Relaxed point defects in CaGe4O9 (C2)

Each is one defect in a periodic cell, named by the atoms that it adds and removes. Nearby atoms may have rearranged, and its site needn't be the most stable one. Unless it was free, the lattice is the bulk crystal's, which may come from another functional.

Sb in place of one Ge atom (Ca5Ge19O45Sb, atomic moments summing to 0.7 μB), loosely relaxed in r2SCAN:
70
Lattice="0.5409 -5.5596 -8.4659 0.5409 5.5596 -8.4659 9.28 0 -4.2446" pbc="T T T"
O 9.331 -2.06 -17.598
O 6.019 0.777 -17.391
Ca 8.303 0.003 -16.91
O 3.389 0.779 -16.414
O 7.24 -2.042 -16.282
Ge 9.252 3.202 -15.645
O 5.472 1.87 -15.186
O 2.169 -0.894 -14.779
O 5.129 -0.893 -14.821
O 9.443 -0.907 -14.829
Ge 3.648 0.109 -14.803
O 9.008 1.878 -14.499
O 1.84 1.864 -14.427
Ge 8.863 -2.392 -14.071
Ge 5.265 3.185 -14.04
O 7.302 -2.034 -13.344
O 3.924 0.786 -13.2
Ge 6.226 -3.499 -12.74
Ca 6.179 0.008 -12.71
Ge 2.607 2.057 -12.724
O 6.236 2.555 -12.689
O 2.551 -3.054 -12.59
O 8.467 0.714 -12.161
O 1.329 0.752 -12.221
O 5.165 -2.054 -12.108
O 8.742 3.583 -11.979
Ge 3.637 -2.436 -11.336
Ge 7.136 3.224 -11.307
O 6.905 -3.721 -10.995
O 3.338 1.866 -10.995
O 3.773 4.696 -10.65
Ge 5.202 -5.331 -10.593
O 3.174 -0.9 -10.601
O 7.217 -0.906 -10.566
Ge 1.679 0.058 -10.642
O 6.661 4.738 -10.566
Ge 8.724 0.024 -10.547
O 3.484 -3.737 -10.168
O 6.949 1.896 -10.176
Ge 3.245 3.218 -9.877
Ge 6.752 -2.434 -9.817
O 1.652 3.605 -9.188
O 5.209 -2.064 -9.078
O 1.908 0.679 -8.991
O 9.047 0.777 -8.992
O 7.807 -3.052 -8.541
O 0.572 -3.044 -8.493
Ca 4.2 -0.014 -8.452
Sb 0.568 2.049 -8.453
Ge 7.735 2.05 -8.48
O 4.134 2.537 -8.491
Ca 0.54 -5.495 -8.447
Ge 4.173 -3.522 -8.422
O 6.45 0.753 -7.998
O 3.107 -2.059 -7.806
Ge 5.109 3.182 -7.15
Ge 1.522 -2.404 -7.131
O 8.469 1.85 -6.76
O 1.443 1.885 -6.666
O 0.967 -0.903 -6.378
O 8.186 -0.887 -6.361
Ge 6.721 0.15 -6.359
O 5.239 -0.869 -6.336
O 4.971 1.862 -5.999
Ge 1.121 3.178 -5.504
O 3.125 -2.054 -4.912
O 6.996 0.786 -4.733
Ca 2.101 0.008 -4.276
O 4.367 0.803 -3.783
O 1.026 -2.038 -3.6

Sb in place of one Ge atom (Ca5Ge19O45Sb, charge +1), loosely relaxed in HSE06:
70
Lattice="0.5409 -5.5596 -8.4659 0.5409 5.5596 -8.4659 9.28 0 -4.2446" pbc="T T T"
O 9.379 -2.032 -17.552
O 5.959 0.73 -17.397
Ca 8.274 -0.005 -16.903
O 7.255 -2.07 -16.29
O 3.311 1.108 -16.182
Ge 9.254 3.172 -15.619
O 5.608 1.96 -15.25
O 2.22 -0.974 -14.868
O 5.174 -0.847 -14.944
Ge 3.665 0.04 -14.805
O 9.331 -0.924 -14.708
O 9.031 1.898 -14.451
O 1.564 1.801 -14.237
Ge 5.288 3.193 -14.071
Ge 8.827 -2.45 -14.002
O 7.255 -2.083 -13.338
O 3.891 0.741 -13.223
Ge 9.776 2.075 -12.755
Ge 6.168 -3.513 -12.731
O 2.611 -3.066 -12.686
Ca 6.257 -0.02 -12.709
Ge 2.553 1.919 -12.634
O 6.045 2.599 -12.598
O 8.508 0.778 -12.267
O 5.123 -2.042 -12.1
O 1.303 0.673 -12.105
O 8.69 3.526 -12.132
O 1.603 3.453 -11.994
Ge 3.588 -2.414 -11.35
Ge 7.158 3.201 -11.345
O 6.872 -3.705 -10.996
O 3.449 1.896 -11.022
Ge 5.171 -5.396 -10.585
O 3.041 -0.931 -10.581
O 7.393 -0.879 -10.63
Ge 8.819 0.228 -10.619
O 3.695 4.69 -10.599
O 6.636 4.683 -10.567
Ge 1.539 0.019 -10.5
O 3.493 -3.695 -10.152
O 7.119 1.866 -10.209
Ge 6.864 -2.364 -9.872
Ge 3.155 3.18 -9.864
O 5.306 -2.006 -9.151
O 1.593 3.518 -9.124
O 1.857 0.835 -8.986
O 9.068 0.762 -8.951
Ca 4.219 0.083 -8.584
Ge 4.291 -3.431 -8.467
O 7.806 -3.029 -8.529
Ge 7.791 2.056 -8.455
O 4.148 2.567 -8.52
O 0.554 -3.067 -8.425
O 3.191 -1.94 -7.952
O 6.446 0.814 -7.976
Ge 5.127 3.156 -7.171
Sb 1.693 -2.503 -6.985
O 1.145 1.856 -6.747
O 8.514 1.859 -6.736
O 8.177 -0.882 -6.421
O 1.002 -0.844 -6.376
Ge 6.711 0.137 -6.377
O 5.21 -0.827 -6.296
O 4.881 1.907 -5.977
Ge 1.103 3.14 -5.556
O 2.995 -2.202 -5.228
O 6.968 0.802 -4.771
Ca 9.201 -0.031 -4.277
Ca 2.051 -0.017 -4.222
O 4.353 0.753 -3.761

Sb in place of one Ge atom (Ca5Ge19O45Sb, atomic moments summing to 0.7 μB), relaxed in HSE06:
70
Lattice="0.5409 -5.5596 -8.4659 0.5409 5.5596 -8.4659 9.28 0 -4.2446" pbc="T T T"
O 9.301 -2.043 -17.63
O 6.02 0.773 -17.424
Ca 8.296 -0.002 -16.969
O 7.149 -2.014 -16.366
O 3.412 0.744 -16.432
Ge 9.264 3.149 -15.571
O 5.393 1.882 -15.208
O 9.393 -0.977 -14.867
O 2.186 -0.9 -14.786
O 5.119 -0.88 -14.788
Ge 3.639 0.151 -14.788
O 1.956 1.811 -14.397
O 9.031 1.855 -14.415
Ge 8.843 -2.48 -14.124
Ge 5.253 3.213 -14.077
O 7.381 -2.073 -13.257
O 3.94 0.754 -13.161
O 6.264 2.553 -12.781
Ge 6.271 -3.527 -12.686
O 2.581 -3.019 -12.683
Ca 6.251 0.002 -12.68
Ge 9.81 2.024 -12.722
Ge 2.674 2.041 -12.643
O 8.541 0.743 -12.182
O 1.343 0.779 -12.16
O 5.19 -2.063 -12.064
O 8.765 3.485 -12.063
O 1.571 3.474 -12.018
Ge 3.616 -2.411 -11.377
Ge 7.164 3.207 -11.411
O 6.985 -3.686 -10.965
O 3.436 1.877 -10.95
Ge 5.184 -5.404 -10.578
O 3.061 -0.934 -10.593
Ge 1.574 0.05 -10.584
Ge 8.843 0.155 -10.554
O 6.656 4.703 -10.648
O 7.404 -0.916 -10.537
O 3.72 4.68 -10.527
O 6.897 1.912 -10.266
O 3.478 -3.714 -10.209
Ge 6.807 -2.394 -9.792
Ge 3.186 3.166 -9.804
O 1.573 3.465 -9.181
O 5.227 -2.068 -9.108
O 1.817 0.723 -8.98
O 9.001 0.889 -8.983
O 0.758 -3.315 -8.862
Ge 7.613 2.072 -8.573
Ge 4.161 -3.531 -8.465
O 7.793 -3.053 -8.477
Ca 4.148 -0.019 -8.481
Ca 0.547 5.444 -8.507
O 4.045 2.537 -8.39
O 6.359 0.744 -8.069
O 3.09 -2.067 -7.822
Sb 1.308 -2.346 -7.211
Ge 5.076 3.202 -7.121
O 8.229 1.805 -6.838
O 1.289 1.907 -6.773
O 5.244 -0.851 -6.359
O 8.167 -0.884 -6.43
Ge 6.722 0.205 -6.415
O 1.135 -0.696 -6.156
O 5.054 1.891 -5.962
Ge 1.071 3.166 -5.579
O 3.163 -2.059 -4.835
O 6.989 0.734 -4.739
Ca 2.091 0.001 -4.123
O 4.387 0.791 -3.736

Sb in place of one Ge atom (Ca5Ge19O45Sb, charge -1), loosely relaxed in HSE06:
70
Lattice="0.5409 -5.5596 -8.4659 0.5409 5.5596 -8.4659 9.28 0 -4.2446" pbc="T T T"
O 9.258 -2.039 -17.655
O 6.025 0.797 -17.406
Ca 8.277 -0.012 -16.964
O 3.452 0.656 -16.468
O 7.073 -1.99 -16.448
Ge 9.265 3.147 -15.562
O 5.326 1.889 -15.193
O 9.408 -1.034 -14.894
O 2.171 -0.869 -14.751
Ge 3.61 0.231 -14.755
O 5.089 -0.863 -14.744
O 2.153 1.794 -14.418
O 9.019 1.848 -14.405
Ge 8.904 -2.551 -14.11
O 7.43 -2.097 -13.257
O 3.979 0.73 -13.089
O 6.337 2.567 -12.849
Ge 6.299 -3.531 -12.689
O 2.557 -2.994 -12.672
Ge 9.808 2.017 -12.709
Ca 6.286 0.003 -12.644
Ge 2.714 2.041 -12.625
O 1.348 0.776 -12.162
O 5.207 -2.059 -12.073
O 8.566 0.738 -12.132
O 8.773 3.487 -12.05
O 1.569 3.458 -12.026
Ge 3.63 -2.401 -11.389
Ge 7.152 3.24 -11.436
O 6.971 -3.679 -10.949
O 3.418 1.868 -10.906
O 6.654 4.743 -10.677
Ge 5.178 -5.359 -10.568
O 3.064 -0.941 -10.587
Ge 1.565 0.031 -10.59
O 7.441 -0.911 -10.495
Ge 8.947 0.098 -10.53
O 3.741 4.678 -10.503
O 6.798 1.952 -10.311
O 3.537 -3.739 -10.25
Ge 6.8 -2.383 -9.772
Ge 3.19 3.174 -9.778
O 1.553 3.458 -9.209
O 0.883 -3.456 -9.051
O 5.212 -2.067 -9.099
O 1.792 0.703 -8.982
O 8.964 0.942 -9.005
Ge 7.527 2.07 -8.635
Ge 4.107 -3.529 -8.458
O 7.787 -3.063 -8.465
Ca 0.576 5.436 -8.513
Ca 4.083 -0.054 -8.424
O 3.987 2.543 -8.334
O 6.303 0.711 -8.134
O 3.015 -2.1 -7.844
Sb 1.183 -2.352 -7.243
Ge 5.05 3.243 -7.105
O 8.049 1.797 -6.871
O 1.332 1.951 -6.785
O 8.157 -0.875 -6.46
Ge 6.728 0.261 -6.451
O 5.246 -0.833 -6.371
O 1.262 -0.651 -6.075
O 5.097 1.9 -5.975
Ge 4.709 -2.319 -5.611
Ge 1.047 3.183 -5.579
O 3.233 -2.044 -4.712
O 6.986 0.708 -4.733
Ca 2.105 0.005 -4.08
O 4.399 0.797 -3.75

N in place of one O atom (Ca5Ge20NO44, charge -1), loosely relaxed in r2SCAN:
70
Lattice="0.5409 -5.5596 -8.4659 0.5409 5.5596 -8.4659 9.28 0 -4.2446" pbc="T T T"
O 9.312 -2.057 -17.619
O 6.032 0.798 -17.434
Ca 8.288 -0.008 -16.957
O 7.134 -2.013 -16.408
O 3.438 0.723 -16.444
Ge 9.281 3.164 -15.592
O 5.442 1.861 -15.201
O 9.327 -0.932 -14.874
O 2.156 -0.872 -14.76
O 5.085 -0.857 -14.787
Ge 3.605 0.197 -14.763
O 2.08 1.847 -14.389
O 9.031 1.879 -14.419
Ge 8.871 -2.441 -14
O 7.219 -2.053 -13.442
O 3.974 0.75 -13.117
O 6.312 2.555 -12.807
Ge 6.211 -3.51 -12.733
O 2.561 -3.034 -12.672
Ca 6.238 0.008 -12.731
Ge 2.707 2.068 -12.638
O 1.348 0.808 -12.162
O 8.542 0.758 -12.197
O 5.145 -2.045 -12.064
O 8.793 3.498 -12.02
Ge 3.579 -2.4 -11.356
Ge 7.171 3.196 -11.402
O 6.928 -3.697 -11
O 3.466 1.91 -10.941
O 6.663 4.714 -10.66
Ge 5.184 -5.391 -10.592
O 3.023 -0.919 -10.574
O 7.339 -0.916 -10.602
Ge 1.523 0.062 -10.576
Ge 8.841 0.062 -10.605
O 3.705 4.712 -10.524
O 3.436 -3.697 -10.179
O 6.896 1.914 -10.241
Ge 6.784 -2.4 -9.824
Ge 3.19 3.195 -9.783
O 1.57 3.5 -9.161
O 5.218 -2.046 -9.114
O 1.826 0.762 -8.986
O 9.02 0.815 -9.023
Ca 0.543 -5.55 -8.468
N 0.542 -3.156 -8.468
O 7.801 -3.033 -8.507
Ca 4.129 0.007 -8.454
Ge 0.543 2.049 -8.468
Ge 7.656 2.069 -8.544
Ge 4.156 -3.513 -8.447
O 4.049 2.553 -8.376
O 6.393 0.747 -8.069
O 3.149 -2.057 -7.728
Ge 1.491 -2.44 -7.18
Ge 5.091 3.221 -7.09
O 8.28 1.848 -6.793
O 1.334 1.878 -6.763
O 5.274 -0.851 -6.39
O 8.205 -0.869 -6.42
Ge 6.755 0.203 -6.418
O 1.036 -0.932 -6.305
O 4.93 1.862 -5.982
Ge 4.728 -2.339 -5.631
Ge 1.08 3.159 -5.588
O 3.228 -2.016 -4.771
O 6.934 0.731 -4.738
Ca 2.08 -0.009 -4.226
O 4.337 0.797 -3.75
O 1.052 -2.057 -3.558

N in place of one O atom (Ca5Ge20NO44, charge +1), loosely relaxed in r2SCAN:
70
Lattice="0.5409 -5.5596 -8.4659 0.5409 5.5596 -8.4659 9.28 0 -4.2446" pbc="T T T"
O 9.357 -1.958 -17.412
O 5.978 0.806 -17.429
Ca 8.242 0.078 -16.829
O 3.38 0.788 -16.468
O 7.206 -2.074 -16.301
Ge 9.256 3.209 -15.616
O 5.361 1.842 -15.211
O 5.131 -0.92 -14.822
O 9.434 -0.882 -14.808
O 2.202 -0.778 -14.796
Ge 3.73 0.194 -14.844
O 8.902 1.856 -14.534
Ge 5.259 3.164 -14.052
Ge 8.898 -2.361 -14.014
O 7.283 -2.092 -13.393
O 3.939 0.806 -13.201
Ge 9.791 1.789 -12.963
O 2.709 -3.067 -12.873
Ge 6.283 -3.563 -12.679
Ca 6.217 -0.069 -12.738
Ge 2.632 2.077 -12.706
O 6.316 2.547 -12.744
O 8.464 0.6 -12.372
O 1.329 0.78 -12.232
O 5.225 -2.109 -12.068
O 8.814 3.382 -11.766
Ge 3.646 -2.5 -11.441
Ge 7.077 3.131 -11.27
O 7.038 -3.69 -10.984
O 3.383 1.839 -10.976
O 3.158 -0.96 -10.722
Ge 1.699 0.013 -10.701
O 7.322 -0.848 -10.577
Ge 8.728 0.287 -10.615
O 6.611 4.652 -10.564
Ge 5.122 -5.453 -10.542
O 3.658 4.646 -10.497
O 3.351 -3.723 -10.224
O 7.065 1.795 -10.154
Ge 6.802 -2.369 -9.856
Ge 3.139 3.115 -9.791
O 5.201 -2.07 -9.172
O 1.487 3.376 -9.217
O 1.89 0.663 -9.045
O 9.086 0.804 -8.941
Ca 0.612 -5.516 -8.478
Ge 4.118 -3.478 -8.498
O 7.756 -2.979 -8.496
Ca 4.258 -0.029 -8.508
O 0.559 -2.968 -8.405
Ge 7.807 2.065 -8.384
O 4.051 2.496 -8.386
O 6.501 0.771 -7.95
O 3.101 -2.004 -7.835
Ge 1.513 -2.236 -7.09
Ge 5.118 3.12 -7.089
N 0.46 2.332 -6.919
O 8.541 1.87 -6.684
O 5.281 -0.937 -6.39
O 1.04 -0.659 -6.418
O 8.217 -0.881 -6.321
Ge 6.723 0.119 -6.326
O 1.337 -3.545 -5.935
O 4.988 1.791 -5.942
Ge 1.072 3.344 -5.506
O 3.184 -2.015 -4.825
O 7.009 0.694 -4.682
Ca 2.041 -0.023 -4.184
O 4.37 0.77 -3.697
O 1.032 -2.05 -3.567

N in place of one O atom (Ca5Ge20NO44, charge +3), loosely relaxed in r2SCAN:
70
Lattice="0.5409 -5.5596 -8.4659 0.5409 5.5596 -8.4659 9.28 0 -4.2446" pbc="T T T"
O 9.27 -2.046 -17.567
O 6.01 0.752 -17.375
Ca 8.277 0.034 -16.849
O 7.202 -2.071 -16.28
O 3.177 0.953 -16.244
Ge 9.212 3.151 -15.599
O 5.43 1.884 -15.197
O 5.1 -0.896 -14.944
O 2.128 -0.967 -14.782
O 9.421 -0.952 -14.806
Ge 3.607 0.009 -14.78
O 8.903 1.855 -14.448
Ge 8.852 -2.438 -14.049
Ge 5.203 3.191 -14.029
O 7.245 -2.12 -13.422
O 3.85 0.829 -13.267
Ca 6.173 -0.066 -12.921
Ge 9.8 1.967 -12.867
Ca 9.649 5.409 -12.773
Ge 6.174 -3.563 -12.745
O 9.706 -3.214 -12.71
Ge 2.578 2.121 -12.675
O 6.251 2.518 -12.742
O 2.502 -3.054 -12.529
O 5.117 -2.091 -12.182
O 8.683 0.615 -12.193
O 1.306 0.787 -12.194
O 8.848 3.312 -11.896
O 1.553 3.536 -11.908
Ge 7.16 3.192 -11.396
Ge 3.638 -2.429 -11.308
O 6.874 -3.769 -11.003
O 3.436 1.895 -11.035
O 7.201 -0.974 -10.715
Ge 5.204 -5.415 -10.558
O 3.156 -0.889 -10.613
Ge 1.638 0.017 -10.649
O 6.66 4.639 -10.576
Ge 8.209 0.417 -10.528
O 3.703 4.713 -10.436
O 7.049 1.812 -10.222
O 3.466 -3.714 -10.112
Ge 6.803 -2.46 -9.85
Ge 3.16 3.145 -9.848
O 5.258 -2.02 -9.134
O 1.854 0.774 -9.079
O 9.155 0.831 -9.118
O 1.567 3.452 -9.12
Ge 4.293 -3.438 -8.456
O 7.785 -3.05 -8.521
Ca 4.102 0.009 -8.47
O 4.085 2.478 -8.473
Ge 7.759 2.093 -8.351
O 6.512 0.743 -8.028
O 3.069 -2.044 -7.864
Ge 1.722 -3.005 -7.328
Ge 5.077 3.11 -7.158
N 1.547 1.821 -6.768
O 8.575 1.832 -6.755
O 5.166 -0.906 -6.408
O 8.118 -0.93 -6.354
Ge 6.638 0.078 -6.387
O 2.313 0.946 -6.441
O 4.896 1.804 -6.008
O 1.035 -3.342 -5.795
Ge 1.058 3.165 -5.417
O 3.097 -2.001 -4.864
O 6.92 0.715 -4.767
Ca 2.083 0.023 -3.955
O 4.334 0.736 -3.728

N in place of one O atom (Ca5Ge20NO44, atomic moments summing to 0.7 μB), loosely relaxed in r2SCAN:
70
Lattice="0.5409 -5.5596 -8.4659 0.5409 5.5596 -8.4659 9.28 0 -4.2446" pbc="T T T"
O 9.32 -2.055 -17.633
O 6.001 0.798 -17.44
Ca 8.295 0.007 -16.968
O 3.38 0.762 -16.453
O 7.191 -2.025 -16.337
Ge 9.275 3.157 -15.576
O 5.378 1.886 -15.215
O 9.375 -0.915 -14.886
O 2.175 -0.884 -14.791
O 5.118 -0.85 -14.82
Ge 3.628 0.178 -14.796
O 1.983 1.849 -14.385
O 9.034 1.863 -14.413
Ge 8.842 -2.401 -14.091
Ge 5.27 3.209 -14.063
O 7.299 -2.041 -13.326
O 3.949 0.763 -13.157
O 6.276 2.541 -12.763
Ge 6.233 -3.51 -12.706
N 9.816 -3.12 -12.709
O 2.58 -3.032 -12.7
Ca 6.216 0.015 -12.69
Ge 2.676 2.064 -12.652
Ca 9.819 5.482 -12.711
O 8.529 0.744 -12.2
O 1.332 0.812 -12.178
O 5.164 -2.055 -12.065
O 8.785 3.477 -12.024
Ge 3.585 -2.397 -11.38
Ge 7.177 3.182 -11.375
O 6.975 -3.688 -10.985
O 3.449 1.893 -10.96
Ge 5.181 -5.417 -10.59
O 3.06 -0.896 -10.616
O 7.305 -0.897 -10.564
Ge 1.571 0.09 -10.594
Ge 8.795 0.088 -10.588
O 6.663 4.698 -10.635
O 3.698 4.7 -10.544
O 3.388 -3.684 -10.198
O 6.915 1.892 -10.219
Ge 6.779 -2.4 -9.803
Ge 3.183 3.183 -9.805
O 1.577 3.478 -9.153
O 5.201 -2.054 -9.115
O 1.84 0.75 -8.984
O 9.037 0.815 -9.006
Ge 4.131 -3.507 -8.477
O 7.782 -3.033 -8.481
Ca 4.154 0.016 -8.492
Ge 0.542 2.023 -8.468
Ge 7.691 2.064 -8.529
O 4.087 2.543 -8.418
O 6.42 0.761 -8.025
O 3.068 -2.038 -7.854
Ge 1.523 -2.401 -7.092
Ge 5.092 3.211 -7.118
O 8.386 1.847 -6.796
O 1.33 1.862 -6.768
O 5.249 -0.856 -6.366
O 8.19 -0.885 -6.389
Ge 6.735 0.173 -6.386
O 0.989 -0.918 -6.293
O 4.982 1.888 -5.966
Ge 1.088 3.157 -5.606
O 3.175 -2.023 -4.839
O 6.981 0.758 -4.732
Ca 2.07 0.009 -4.212
O 4.365 0.794 -3.742
O 1.044 -2.056 -3.545

N in place of one O atom (Ca5Ge20NO44, charge +2, atomic moments summing to 0.7 μB), loosely relaxed in r2SCAN:
70
Lattice="0.5409 -5.5596 -8.4659 0.5409 5.5596 -8.4659 9.28 0 -4.2446" pbc="T T T"
O 9.296 -2.094 -17.581
O 6.007 0.733 -17.363
Ca 8.304 0.006 -16.904
O 7.219 -2.069 -16.284
O 3.208 0.952 -16.236
Ge 9.224 3.153 -15.566
O 5.492 1.898 -15.194
O 5.088 -0.91 -14.935
O 9.424 -0.952 -14.832
O 2.073 -0.923 -14.755
Ge 3.584 -0.02 -14.769
O 8.949 1.861 -14.411
Ge 8.857 -2.426 -14.055
Ge 5.218 3.181 -14.018
O 7.271 -2.096 -13.388
O 3.854 0.837 -13.281
Ca 6.189 -0.046 -12.907
Ca 9.662 5.411 -12.799
Ge 6.192 -3.539 -12.729
O 9.746 -3.205 -12.737
Ge 2.563 2.121 -12.685
O 6.221 2.516 -12.7
O 2.507 -3.058 -12.559
O 5.121 -2.074 -12.179
O 8.608 0.629 -12.231
O 1.306 0.783 -12.208
O 8.827 3.364 -11.929
Ge 7.168 3.195 -11.38
Ge 3.625 -2.431 -11.333
O 6.861 -3.751 -10.972
O 3.419 1.904 -11.049
O 7.242 -0.986 -10.706
Ge 1.64 0.025 -10.658
Ge 5.185 -5.394 -10.562
O 3.144 -0.904 -10.612
O 6.641 4.644 -10.57
Ge 8.252 0.415 -10.541
O 3.697 4.72 -10.493
O 7.062 1.803 -10.222
O 3.513 -3.702 -10.111
Ge 3.156 3.166 -9.868
Ge 6.817 -2.44 -9.811
O 1.565 3.473 -9.154
O 5.281 -1.992 -9.084
O 1.863 0.765 -9.092
O 9.087 0.747 -9.046
Ge 0.561 1.964 -8.551
O 7.789 -3.066 -8.488
O 4.102 2.505 -8.502
Ge 4.326 -3.43 -8.444
Ge 7.765 2.066 -8.36
Ca 3.997 0.049 -8.307
O 6.469 0.763 -8.009
O 3.089 -2.061 -7.845
Ge 1.736 -3.017 -7.326
Ge 5.088 3.112 -7.174
N 1.493 1.818 -6.802
O 8.547 1.822 -6.738
O 2.192 0.78 -6.451
O 8.091 -0.927 -6.351
Ge 6.628 0.11 -6.368
O 5.156 -0.88 -6.341
O 4.948 1.819 -6.004
O 1.02 -3.362 -5.809
Ge 1.075 3.103 -5.502
O 3.088 -2.027 -4.902
O 6.935 0.73 -4.74
Ca 2.107 0.024 -4.131
O 4.346 0.759 -3.738
O 1.001 -2.011 -3.478

One interstitial Au atom (AuCa5Ge20O45, charge +3), loosely relaxed in r2SCAN:
71
Lattice="0.5409 -5.5596 -8.4659 0.5409 5.5596 -8.4659 9.28 0 -4.2446" pbc="T T T"
Ca 10.321 -0.001 -21.144
O 9.347 -2.063 -17.577
O 6.016 0.792 -17.442
Ca 8.342 -0.036 -17.015
O 3.385 1 -16.317
O 7.27 -2.143 -16.163
Ge 9.28 3.089 -15.482
O 5.608 1.999 -15.244
O 5.107 -0.995 -15.018
Ge 3.663 0.033 -14.863
O 2.143 -0.874 -14.798
O 9.443 -0.906 -14.654
O 9.37 1.738 -14.328
O 1.688 1.848 -14.331
Ge 8.89 -2.467 -14.062
Ge 5.168 3.109 -13.972
O 7.257 -2.145 -13.428
O 4.008 0.797 -13.31
Ca 6.465 0.03 -13.241
O 9.772 -3.113 -12.658
Ge 2.576 1.926 -12.725
O 6.208 2.527 -12.665
O 2.599 -3.013 -12.617
Ge 6.345 -3.437 -12.476
O 1.343 0.653 -12.152
O 8.562 0.776 -12.185
O 5.216 -1.984 -12.076
O 8.773 3.496 -12.012
O 1.625 3.469 -11.8
Ge 3.641 -2.362 -11.348
Ge 7.187 3.185 -11.321
O 3.356 1.798 -11.036
O 7.172 -3.632 -10.889
O 3.572 4.828 -10.721
Ge 5.116 -5.422 -10.58
O 3.165 -0.827 -10.615
Ge 8.756 0.112 -10.565
O 6.612 4.695 -10.628
O 7.227 -0.828 -10.482
Ge 1.64 0.114 -10.475
O 7.02 1.874 -10.152
O 3.465 -3.614 -10.129
Ge 3.051 3.268 -10.073
Ca 5.108 0.495 -9.939
Ge 6.87 -2.383 -9.689
O 5.276 -1.98 -9.065
O 4.479 2.802 -9.091
O 1.701 3.503 -8.958
O 9.032 0.725 -8.934
O 2.043 0.723 -8.76
Ge 4.247 -3.442 -8.458
O 7.82 -3.1 -8.375
Ge 7.822 2.042 -8.413
Ge 0.618 2.073 -8.315
O 6.437 0.778 -7.961
O 2.999 -1.933 -7.786
Au 3.502 0.018 -7.396
Ge 5 3.081 -7.446
Ge 1.426 -2.467 -7.061
O 8.586 1.782 -6.73
O 1.288 1.843 -6.621
O 4.215 1.74 -6.549
Ge 6.634 0.063 -6.379
O 0.914 -0.944 -6.317
O 7.988 -1.077 -6.236
O 4.997 -0.775 -6.211
Ge 1.135 3.196 -5.507
O 3.026 -2.111 -4.898
O 6.862 0.814 -4.81
Ca 1.994 0.052 -4.236
O 4.429 0.927 -3.708

One interstitial Au atom (AuCa5Ge20O45, charge +1), loosely relaxed in r2SCAN:
71
Lattice="0.5409 -5.5596 -8.4659 0.5409 5.5596 -8.4659 9.28 0 -4.2446" pbc="T T T"
O 5.975 0.78 -17.443
Ca 8.417 -0.037 -17.138
O 7.209 -2.034 -16.353
O 3.363 0.728 -16.428
Ge 9.328 3.282 -15.627
O 5.304 1.868 -15.177
O 9.429 -0.937 -14.859
O 5.071 -0.952 -14.788
O 2.104 -0.901 -14.787
Ge 3.601 0.068 -14.807
Au 7.26 1.482 -14.828
O 9.214 1.879 -14.479
O 1.821 1.847 -14.408
Ge 8.845 -2.393 -14.053
O 7.298 -2.035 -13.298
O 3.902 0.762 -13.214
Ge 6.271 -3.528 -12.673
O 2.62 -3.054 -12.706
Ge 2.611 2.029 -12.707
Ca 9.81 5.537 -12.715
O 6.064 2.623 -12.632
Ca 6.094 -0.039 -12.521
O 1.329 0.753 -12.202
O 8.54 0.781 -12.216
O 8.774 3.449 -12.093
O 5.176 -2.112 -12.013
Ge 3.584 -2.438 -11.356
Ge 7.195 3.164 -11.372
O 7.02 -3.7 -10.962
O 3.395 1.837 -11.003
Ge 5.215 -5.481 -10.588
O 3.118 -0.905 -10.615
O 7.237 -0.858 -10.563
Ge 1.628 0.074 -10.601
Ge 8.753 0.087 -10.601
O 3.752 4.627 -10.57
O 6.732 4.696 -10.627
O 3.301 -3.715 -10.192
O 6.958 1.86 -10.227
Ge 6.772 -2.394 -9.822
Ge 3.201 3.125 -9.827
O 8.798 3.449 -9.159
O 5.196 -2.113 -9.091
O 1.611 3.471 -9.139
O 1.872 0.733 -8.98
O 9.049 0.784 -9.005
O 7.905 -2.929 -8.56
Ge 4.072 -3.548 -8.521
O 0.576 -3.064 -8.508
Ca 4.162 -0.028 -8.47
Ge 7.701 2.033 -8.511
Ge 0.621 2.016 -8.421
O 4.117 2.486 -8.441
O 6.434 0.727 -8.033
O 3.084 -2.093 -7.793
Ge 1.485 -2.426 -7.118
Ge 5.121 3.159 -7.137
O 8.36 1.838 -6.75
O 1.387 1.846 -6.748
O 0.939 -0.924 -6.374
O 5.249 -0.865 -6.371
Ge 6.713 0.218 -6.36
O 8.179 -0.86 -6.348
O 5.068 1.833 -5.97
Ge 4.637 -2.287 -5.568
Ge 1.104 3.122 -5.582
O 3.042 -2.03 -4.944
O 6.998 0.729 -4.689
Ca 2.077 0.023 -4.242
O 4.385 0.78 -3.717
O 1.107 -2.027 -3.532
